Relaxed point defects in Ti2ON2 (Cmc21)

Each is one defect in a periodic cell, named by the atoms that it adds and removes. Nearby atoms may have rearranged, and its site needn't be the most stable one. Unless it was free, the lattice is the bulk crystal's, which may come from another functional.

O in place of one N atom (N47O25Ti48, charge +1), relaxed in r2SCAN+rVV10:
120
Lattice="-10.0366 5.9829 -5.3974 10.0366 5.9829 -5.3974 0 -11.9657 -5.3974" pbc="T T T"
Ti 1.77 -0.977 -13.51
Ti -1.776 -0.943 -13.497
O 0.021 -1.257 -13.255
O 0.001 4.707 -13.258
N -2.803 -2.302 -12.635
N 2.819 -2.278 -12.634
N -2.205 0.685 -12.631
O 2.204 0.692 -12.644
Ti -8.267 -5.024 -10.816
Ti -1.773 -5.032 -10.801
Ti 1.762 -5.038 -10.799
Ti 8.268 -5.031 -10.798
Ti 3.259 -2.06 -10.784
Ti -6.785 -2.022 -10.812
Ti -3.247 -2.037 -10.801
Ti 6.792 -2.041 -10.8
Ti -1.771 0.953 -10.798
Ti 1.773 0.962 -10.781
Ti -3.248 3.945 -10.8
Ti 3.245 3.949 -10.799
Ti -1.769 6.934 -10.8
Ti 1.769 6.937 -10.802
O -0.004 -4.695 -10.561
O -5.018 -1.695 -10.566
O 5.017 -1.704 -10.558
O 0.024 1.292 -10.574
O 0.004 7.269 -10.566
N 2.201 -0.672 -9.968
N -2.209 -6.665 -9.938
N 2.198 -6.671 -9.939
N 7.832 -6.664 -9.93
N -7.822 -6.646 -9.911
N -7.217 -3.666 -9.935
N -2.817 -3.671 -9.934
N 2.813 -3.681 -9.935
N 7.226 -3.675 -9.935
N -7.835 -0.679 -9.939
N -2.198 -0.678 -9.939
N 7.831 -0.682 -9.939
N -2.807 2.305 -9.939
N 2.809 2.297 -9.943
N -2.204 5.301 -9.936
N 2.207 5.299 -9.936
N -2.813 8.292 -9.937
N 2.805 8.304 -9.927
Ti -1.774 -6.931 -8.102
Ti 1.762 -6.937 -8.103
Ti -6.78 -3.917 -8.128
Ti -3.247 -3.937 -8.101
Ti 3.251 -3.947 -8.095
Ti 6.787 -3.935 -8.099
Ti 1.77 -0.952 -8.107
Ti -8.274 -0.946 -8.108
Ti -1.768 -0.947 -8.099
Ti 8.265 -0.946 -8.101
Ti -6.786 2.04 -8.105
Ti -3.247 2.043 -8.1
Ti 3.251 2.043 -8.091
Ti 6.787 2.043 -8.099
Ti -1.768 5.035 -8.099
Ti 1.768 5.041 -8.095
Ti -3.247 8.026 -8.101
Ti 3.254 8.03 -8.098
O -0.005 -7.258 -7.856
O -5.042 -4.265 -7.864
O 5.02 -4.271 -7.853
O 0.005 -1.276 -7.862
O -5.018 1.716 -7.861
O 5.015 1.714 -7.855
O 0.003 4.711 -7.853
O -5.018 7.703 -7.856
O 5.015 7.703 -7.852
N -2.809 -8.291 -7.236
N 2.802 -8.298 -7.238
N -2.221 -5.296 -7.241
N 2.211 -5.306 -7.237
N -7.243 -2.334 -7.241
N -2.812 -2.308 -7.24
N 2.809 -2.305 -7.247
N 7.228 -2.306 -7.238
N -7.82 0.675 -7.236
N -2.208 0.682 -7.239
N 2.206 0.68 -7.248
N 7.828 0.685 -7.238
N -7.231 3.67 -7.232
N -2.807 3.674 -7.238
N 2.81 3.678 -7.241
N 7.226 3.676 -7.238
N -2.21 6.669 -7.237
N 2.209 6.68 -7.238
Ti -1.775 -5.029 -5.404
Ti 1.763 -5.026 -5.407
Ti -3.25 -2.041 -5.403
Ti 3.251 -2.039 -5.407
Ti 1.766 0.949 -5.407
Ti -1.771 0.951 -5.402
Ti -6.784 3.944 -5.405
Ti -3.247 3.94 -5.404
Ti 3.25 3.942 -5.402
Ti 6.787 3.942 -5.404
O 0.011 -10.682 -5.158
O -0.005 -4.693 -5.17
O -5.029 -1.711 -5.174
O 5.018 -1.707 -5.168
O 0 1.285 -5.166
O -5.022 4.275 -5.168
O 5.018 4.277 -5.163
N -2.818 -3.672 -4.54
N 2.81 -3.671 -4.542
N -2.208 -0.685 -4.539
N 2.203 -0.685 -4.544
N -2.816 2.307 -4.538
N 2.817 2.303 -4.547
Ti 1.767 -0.958 -2.709
Ti -1.77 -0.949 -2.702
Ti -3.247 2.043 -2.701
Ti 3.252 2.038 -2.71
O 0 -1.276 -2.457
N -2.209 0.684 -1.835
N 2.213 0.675 -1.84
